Relaxed structures: Mg2NiO4

In Mg2NiO4, one Ni atom in 8 was replaced by Co, Pd or Au. All runs used one cell of 56 atoms, in which the atoms and the lattice relaxed.

Co substituting for Ni in Mg2NiO4 (Imma), 1 in 8, spin-polarized, relaxed in r2SCAN:
{"group": "C2/m", "cell": {"a": 11.618, "b": 11.631, "c": 10.158, "beta": 124.86}, "sites": [["Co", "2c", 0, 0, 0.5], ["Mg", "4i", 0.196, 0, 0.1424], ["Mg", "4i", 0.1961, 0.5, 0.1442], ["Mg", "8j", 0.0004, 0.3748, 0.7489], ["Mg", "8j", 0.0048, 0.1273, 0.253], ["Mg", "8j", 0.1976, 0.251, 0.6414], ["Ni", "2d", 0, 0.5, 0.5], ["Ni", "4e", 0.25, 0.25, 0], ["Ni", "4g", 0, 0.2508, 0], ["Ni", "4i", 0.2475, 0.5, 0.5003], ["O", "4i", 0.0997, 0, 0.7116], ["O", "4i", 0.1049, 0.5, 0.7243], ["O", "4i", 0.1287, 0, 0.2742], ["O", "4i", 0.1292, 0.5, 0.2763], ["O", "8j", 0.1035, 0.2515, 0.2219], ["O", "8j", 0.123, 0.3921, 0.4998], ["O", "8j", 0.1245, 0.1427, 0.9989], ["O", "8j", 0.1255, 0.3582, 0.9995], ["O", "8j", 0.1309, 0.2477, 0.7757], ["O", "8j", 0.1347, 0.1118, 0.4993]]}

Co substituting for Ni in Mg2NiO4 (Imma), 1 in 8, spin-polarized, relaxed in PBEsol (doubtful):
{"group": "C2/m", "cell": {"a": 11.616, "b": 11.573, "c": 10.199, "beta": 124.7}, "sites": [["Co", "2a", 0, 0, 0], ["Mg", "4i", 0.1966, 0.5, 0.6442], ["Mg", "4i", 0.1971, 0, 0.6445], ["Mg", "8j", 0, 0.3748, 0.7504], ["Mg", "8j", 0.0017, 0.1251, 0.7507], ["Mg", "8j", 0.1974, 0.2498, 0.1437], ["Ni", "2b", 0, 0.5, 0], ["Ni", "4f", 0.25, 0.25, 0.5], ["Ni", "4h", 0, 0.2502, 0.5], ["Ni", "4i", 0.2496, 0.5, 0.9998], ["O", "4i", 0.1029, 0, 0.2181], ["O", "4i", 0.1038, 0.5, 0.2225], ["O", "4i", 0.1307, 0.5, 0.7773], ["O", "4i", 0.1307, 0, 0.7772], ["O", "8j", 0.1035, 0.2503, 0.7221], ["O", "8j", 0.1242, 0.3923, 0.9995], ["O", "8j", 0.1247, 0.1424, 0.4994], ["O", "8j", 0.1248, 0.3577, 0.499], ["O", "8j", 0.1261, 0.1077, 0.9996], ["O", "8j", 0.1315, 0.2484, 0.2776]]}

Co substituting for Ni in Mg2NiO4 (Imma), 1 in 8, spin-polarized, relaxed in r2SCAN+rVV10:
{"group": "C2/m", "cell": {"a": 11.589, "b": 11.6, "c": 10.134, "beta": 124.85}, "sites": [["Co", "2c", 0, 0, 0.5], ["Mg", "4i", 0.1957, 0, 0.1418], ["Mg", "4i", 0.1959, 0.5, 0.1437], ["Mg", "8j", 0.0004, 0.3748, 0.7489], ["Mg", "8j", 0.0047, 0.1272, 0.2529], ["Mg", "8j", 0.1974, 0.2511, 0.6409], ["Ni", "2d", 0, 0.5, 0.5], ["Ni", "4e", 0.25, 0.25, 0], ["Ni", "4g", 0, 0.2508, 0], ["Ni", "4i", 0.2475, 0.5, 0.5003], ["O", "4i", 0.0999, 0, 0.712], ["O", "4i", 0.1051, 0.5, 0.7244], ["O", "4i", 0.1288, 0, 0.2741], ["O", "4i", 0.1293, 0.5, 0.2762], ["O", "8j", 0.1036, 0.2515, 0.2221], ["O", "8j", 0.1229, 0.392, 0.4996], ["O", "8j", 0.1245, 0.1425, 0.9988], ["O", "8j", 0.1255, 0.3584, 0.9993], ["O", "8j", 0.1309, 0.2477, 0.7756], ["O", "8j", 0.1346, 0.1119, 0.4991]]}

Pd substituting for Ni in Mg2NiO4 (Imma), 1 in 8, relaxed in r2SCAN:
{"group": "C2/m", "cell": {"a": 11.624, "b": 11.639, "c": 10.199, "beta": 124.71}, "sites": [["Mg", "4i", 0.0524, 0.5, 0.8587], ["Mg", "4i", 0.0556, 0, 0.8583], ["Mg", "8j", 0.0533, 0.2484, 0.3552], ["Mg", "8j", 0.2461, 0.1255, 0.2469], ["Mg", "8j", 0.2495, 0.1252, 0.7497], ["Ni", "2c", 0, 0, 0.5], ["Ni", "4e", 0.25, 0.25, 0], ["Ni", "4g", 0, 0.2508, 0], ["Ni", "4i", 0.2455, 0, 0.4989], ["O", "4i", 0.1192, 0, 0.7229], ["O", "4i", 0.1292, 0.5, 0.7373], ["O", "4i", 0.1434, 0, 0.2761], ["O", "4i", 0.1473, 0.5, 0.2778], ["O", "8j", 0.1184, 0.251, 0.2217], ["O", "8j", 0.1235, 0.1077, 0.5004], ["O", "8j", 0.1242, 0.1433, 0.9993], ["O", "8j", 0.1256, 0.3578, 0.0011], ["O", "8j", 0.1344, 0.3881, 0.5026], ["O", "8j", 0.1463, 0.2506, 0.7768], ["Pd", "2d", 0, 0.5, 0.5]]}

Pd substituting for Ni in Mg2NiO4 (Imma), 1 in 8, relaxed in PBEsol:
{"group": "C2/m", "cell": {"a": 11.666, "b": 11.628, "c": 10.224, "beta": 124.75}, "sites": [["Mg", "4i", 0.0517, 0.5, 0.8572], ["Mg", "4i", 0.0548, 0, 0.8568], ["Mg", "8j", 0.0526, 0.2485, 0.3538], ["Mg", "8j", 0.2462, 0.1255, 0.2469], ["Mg", "8j", 0.2496, 0.1252, 0.7498], ["Ni", "2c", 0, 0, 0.5], ["Ni", "4e", 0.25, 0.25, 0], ["Ni", "4g", 0, 0.2508, 0], ["Ni", "4i", 0.2457, 0, 0.499], ["O", "4i", 0.1192, 0, 0.7225], ["O", "4i", 0.1289, 0.5, 0.7364], ["O", "4i", 0.1439, 0, 0.2766], ["O", "4i", 0.1476, 0.5, 0.2781], ["O", "8j", 0.1184, 0.251, 0.2214], ["O", "8j", 0.1235, 0.1071, 0.5001], ["O", "8j", 0.124, 0.1439, 0.999], ["O", "8j", 0.1254, 0.3573, 0.0007], ["O", "8j", 0.1338, 0.3888, 0.5022], ["O", "8j", 0.1467, 0.2505, 0.7771], ["Pd", "2d", 0, 0.5, 0.5]]}

Pd substituting for Ni in Mg2NiO4 (Imma), 1 in 8, relaxed in r2SCAN+rVV10:
{"group": "C2/m", "cell": {"a": 11.596, "b": 11.608, "c": 10.175, "beta": 124.7}, "sites": [["Mg", "4i", 0.0525, 0.5, 0.8591], ["Mg", "4i", 0.056, 0, 0.8589], ["Mg", "8j", 0.0535, 0.2484, 0.3557], ["Mg", "8j", 0.2461, 0.1254, 0.2469], ["Mg", "8j", 0.2496, 0.1252, 0.7497], ["Ni", "2c", 0, 0, 0.5], ["Ni", "4e", 0.25, 0.25, 0], ["Ni", "4g", 0, 0.2509, 0], ["Ni", "4i", 0.2455, 0, 0.4989], ["O", "4i", 0.1192, 0, 0.723], ["O", "4i", 0.1294, 0.5, 0.7376], ["O", "4i", 0.1431, 0, 0.2759], ["O", "4i", 0.1471, 0.5, 0.2777], ["O", "8j", 0.1184, 0.251, 0.2219], ["O", "8j", 0.1236, 0.1078, 0.5005], ["O", "8j", 0.1242, 0.1432, 0.9994], ["O", "8j", 0.1257, 0.358, 0.0012], ["O", "8j", 0.1346, 0.3879, 0.5028], ["O", "8j", 0.1461, 0.2506, 0.7766], ["Pd", "2d", 0, 0.5, 0.5]]}

Au substituting for Ni in Mg2NiO4 (Imma), 1 in 8, spin-polarized, relaxed in r2SCAN:
{"group": "C2/m", "cell": {"a": 11.689, "b": 11.669, "c": 10.182, "beta": 124.67}, "sites": [["Au", "2a", 0, 0, 0], ["Mg", "4i", 0.0504, 0, 0.3593], ["Mg", "4i", 0.0545, 0.5, 0.3574], ["Mg", "8j", 0.0499, 0.2539, 0.8545], ["Mg", "8j", 0.2433, 0.3732, 0.7457], ["Mg", "8j", 0.2486, 0.3748, 0.2481], ["Ni", "2b", 0, 0.5, 0], ["Ni", "4f", 0.25, 0.25, 0.5], ["Ni", "4h", 0, 0.2487, 0.5], ["Ni", "4i", 0.2435, 0.5, 0.9984], ["O", "4i", 0.1199, 0.5, 0.2242], ["O", "4i", 0.1294, 0, 0.2376], ["O", "4i", 0.1438, 0.5, 0.7756], ["O", "4i", 0.1481, 0, 0.7786], ["O", "8j", 0.1175, 0.2482, 0.7226], ["O", "8j", 0.12, 0.3908, 0.0003], ["O", "8j", 0.1235, 0.3562, 0.4985], ["O", "8j", 0.1255, 0.1423, 0.5012], ["O", "8j", 0.1304, 0.1145, 0.0031], ["O", "8j", 0.1482, 0.2484, 0.2776]]}

Au substituting for Ni in Mg2NiO4 (Imma), 1 in 8, spin-polarized, relaxed in PBEsol:
{"group": "C2/m", "cell": {"a": 11.724, "b": 11.648, "c": 10.214, "beta": 124.73}, "sites": [["Au", "2a", 0, 0, 0], ["Mg", "4i", 0.0503, 0, 0.3588], ["Mg", "4i", 0.0545, 0.5, 0.3571], ["Mg", "8j", 0.0499, 0.2541, 0.8523], ["Mg", "8j", 0.2426, 0.3734, 0.7441], ["Mg", "8j", 0.2494, 0.375, 0.2497], ["Ni", "2b", 0, 0.5, 0], ["Ni", "4f", 0.25, 0.25, 0.5], ["Ni", "4h", 0, 0.2486, 0.5], ["Ni", "4i", 0.2438, 0.5, 0.9986], ["O", "4i", 0.1193, 0.5, 0.2231], ["O", "4i", 0.129, 0, 0.2366], ["O", "4i", 0.1439, 0.5, 0.7762], ["O", "4i", 0.1483, 0, 0.7791], ["O", "8j", 0.1179, 0.248, 0.722], ["O", "8j", 0.1221, 0.3923, 0.0002], ["O", "8j", 0.1231, 0.3563, 0.498], ["O", "8j", 0.1252, 0.1421, 0.5009], ["O", "8j", 0.1324, 0.1129, 0.0027], ["O", "8j", 0.148, 0.2484, 0.2773]]}

Au substituting for Ni in Mg2NiO4 (Imma), 1 in 8, spin-polarized, relaxed in r2SCAN+rVV10:
{"group": "C2/m", "cell": {"a": 11.66, "b": 11.637, "c": 10.157, "beta": 124.67}, "sites": [["Au", "2a", 0, 0, 0], ["Mg", "4i", 0.0507, 0, 0.3599], ["Mg", "4i", 0.0548, 0.5, 0.3581], ["Mg", "8j", 0.0501, 0.2539, 0.855], ["Mg", "8j", 0.2433, 0.3733, 0.7456], ["Mg", "8j", 0.2487, 0.3749, 0.2482], ["Ni", "2b", 0, 0.5, 0], ["Ni", "4f", 0.25, 0.25, 0.5], ["Ni", "4h", 0, 0.2486, 0.5], ["Ni", "4i", 0.2435, 0.5, 0.9985], ["O", "4i", 0.1199, 0.5, 0.2244], ["O", "4i", 0.1296, 0, 0.2379], ["O", "4i", 0.1436, 0.5, 0.7755], ["O", "4i", 0.1479, 0, 0.7785], ["O", "8j", 0.1175, 0.2482, 0.7228], ["O", "8j", 0.12, 0.3906, 0.0005], ["O", "8j", 0.1235, 0.3564, 0.4986], ["O", "8j", 0.1256, 0.1421, 0.5013], ["O", "8j", 0.1306, 0.1147, 0.0033], ["O", "8j", 0.1481, 0.2484, 0.2775]]}
